Relaxed structures: amorphous Ta72Si20Ti8 oxide

A learned potential made each cell by melting and quenching, and DFT then relaxed it at 0 K.

A cell of the glass, with its volume free (O71Si6Ta22Ti2), relaxed in r2SCAN+rVV10:
101
Lattice="11.2654 0 0 0 11.2654 0 0 0 11.2654" pbc="T T T"
O 2.996 1.269 0.129
Ta 9.239 4.071 0.575
O 5.849 5.657 0.691
O 7.763 8.046 0.741
O 3.486 6.317 0.798
O 0.971 10.785 0.805
O 10.673 2.854 1.018
O 2.527 8.865 0.961
Ta 2.969 10.809 0.995
Si 7.353 9.626 1.159
Ta 9.569 7.141 1.253
Ta 11.038 1.072 1.373
O 3.886 3.776 1.427
O 10.292 5.474 1.569
O 10.953 8.448 1.556
O 8.57 10.421 1.815
O 8.057 3.564 1.871
O 6.077 9.561 2.155
O 1.457 1.541 2.339
Ta 4.583 5.491 2.259
O 3.628 10.661 2.724
O 7.125 1.216 2.774
O 10.098 0.895 2.951
O 5.054 7.233 2.978
O 8.969 7.296 3.027
O 5.893 4.388 3.065
Ta 4.648 9.085 3.376
O 2.986 5.531 3.494
Ta 7.131 2.936 3.586
Ta 8.51 11.262 3.673
O 11.067 9.693 4.052
Ta 1.482 2.022 4.15
O 0.312 7.062 4.181
Ti 9.94 8.222 4.249
O 3.009 8.338 4.229
O 8.695 3.71 4.349
O 8.362 9.546 4.279
O 3.179 2.406 4.628
O 0.109 3.224 4.622
Ta 2.08 6.758 4.589
O 5.328 9.81 4.893
O 7.807 1.331 5.006
O 5.801 2.894 5.026
O 1.128 0.486 5.099
Si 9.954 3.631 5.366
Si 11.245 10.604 5.371
O 9.799 0.089 5.465
O 10.215 5.122 5.922
O 9.567 7.709 5.937
Ta 4.479 2.46 6.26
O 2.296 6.187 6.359
O 9.589 2.608 6.549
O 7.739 5.913 6.539
O 4.497 0.627 6.596
Si 9.337 6.275 6.612
O 0.46 9.749 6.625
Ta 8.466 1.011 6.845
O 5.83 8.187 6.785
Ta 5.345 10.113 6.877
O 7.079 10.881 6.861
O 3.027 3.521 6.961
O 4.854 5.566 7.097
O 3.359 9.483 7.116
Ta 6.342 6.604 7.577
O 5.527 3.038 7.73
Ta 3.143 5.204 7.918
O 9.742 0.142 8.015
Ta 1.789 9.505 8.047
O 9.712 6.302 8.18
O 0.872 7.713 8.215
O 7.654 1.902 8.296
O 1.505 0.116 8.475
O 1.193 4.944 8.696
O 5.374 10.032 8.798
O 0.127 2.39 9.124
O 3.523 6.722 9.106
O 7.064 7.582 9.054
Ta 11.047 0.485 9.238
Ta 6.626 3.191 9.311
O 6.516 5.194 9.291
Ta 11.213 6.525 9.299
O 3.702 4.137 9.461
Si 0.625 3.778 9.768
O 11.208 9.865 9.798
O 2.393 9.187 9.869
O 10.675 4.728 10.287
Si 5.548 9.698 10.339
O 8.232 3.358 10.388
O 5.453 2.488 10.552
O 10.297 7.631 10.589
Ta 6.792 6.66 10.749
O 1.347 7.047 10.753
Ti 3.265 7.46 10.766
O 5.257 8.115 10.789
O 1.695 3.497 10.914
O 6.967 10.183 10.944
O 10.226 0.681 10.975
Ta 3.571 3.046 11.052
O 8.475 5.879 11.249
Ta 0.698 8.856 11.233
O 4.466 10.488 11.23

A cell of the glass, with its volume free (O68Si6Ta20Ti3), relaxed in r2SCAN+rVV10:
97
Lattice="11.1969 0 0 0 11.1969 0 0 0 11.1969" pbc="T T T"
O 8.522 6.289 0.086
Ta 5.333 3.804 0.153
Ta 7.475 10.305 0.196
O 0.066 2.38 0.428
O 4.291 8.807 0.489
O 6.688 2.613 0.72
O 8.166 0.631 0.901
O 3.729 4.682 0.881
O 6.309 5.256 0.95
O 1.726 9.178 1.036
O 10.266 8.205 1.063
O 9.829 4.552 1.649
Ta 8.045 5.39 1.79
O 7.184 9.375 1.767
Ti 3.417 9.543 1.927
O 3.239 0.144 2.012
Ta 10.966 3.165 2.109
O 4.647 2.843 2.156
Ta 0.466 8.578 2.21
O 1.374 4.155 2.256
Ta 7.409 1.931 2.415
O 9.37 2.041 2.596
O 1.044 6.731 2.57
O 5.9 0.633 2.694
O 7.562 3.845 2.722
Ta 3.223 4.123 2.654
O 10.939 10.243 2.953
Ti 4.148 1.276 3.078
O 8.306 6.654 3.086
O 4.784 9.503 3.274
O 2.289 8.858 3.421
O 8.235 0.071 3.465
O 2.747 2.491 3.643
Ta 6.588 10.039 3.587
O 0.23 1.984 3.701
Ta 10.12 0.506 3.78
O 3.732 5.138 4.146
Si 0.534 6.439 4.079
O 10.653 7.724 4.121
O 10.885 5.067 4.321
O 6.926 2.212 4.391
O 7.374 8.594 4.463
Ti 8.841 7.572 4.713
O 1.761 0.091 4.775
O 4.07 1.125 5.009
O 9.034 3.536 5.192
O 1.679 6.518 5.201
Ta 2.328 9.603 5.158
O 6.237 10.796 5.36
O 10.04 0.133 5.565
Si 9.855 4.824 5.59
Ta 2.094 1.891 5.67
O 8.839 6.097 5.698
O 2.146 3.742 5.851
O 0.795 9.035 5.96
Ta 7.472 2.756 6.1
Ta 3.126 5.452 6.054
O 4.119 7.127 6.342
O 3.748 9.914 6.294
O 9.266 8.669 6.409
Ta 4.992 0.321 6.539
O 0.577 1.544 6.744
O 6 1.843 6.984
O 10.649 4.733 6.993
Si 10.789 8.748 7.016
O 8.758 1.875 7.117
O 7.047 4.321 7.108
O 4.484 4.525 7.07
O 6.331 8.686 7.113
O 3.203 1.451 7.261
Ta 10.128 0.629 7.542
Si 5.082 7.688 7.53
O 0.011 7.316 7.583
O 2.132 5.587 7.814
Si 5.792 4.838 8.008
O 10.884 10.054 7.978
O 8.421 10.76 7.975
O 5.881 6.439 8.18
Ta 7.855 9.023 8.226
Ta 0.391 5.618 8.392
O 4.849 11.151 8.488
O 4.214 8.403 8.705
O 8.799 7.467 8.766
O 10.42 1.489 9.229
Ta 3.384 1.222 9.266
O 0.131 4.039 9.514
O 5.749 4.265 9.525
O 1.71 1.98 9.59
O 6.576 9.169 9.684
Si 0.235 2.506 9.987
O 11.18 6.653 10.035
Ta 4.635 9.703 10.054
O 3.037 10.815 10.181
O 4.307 2.304 10.398
O 8.921 9.419 10.361
Ta 9.616 7.54 10.539
O 5.742 10.991 11.047
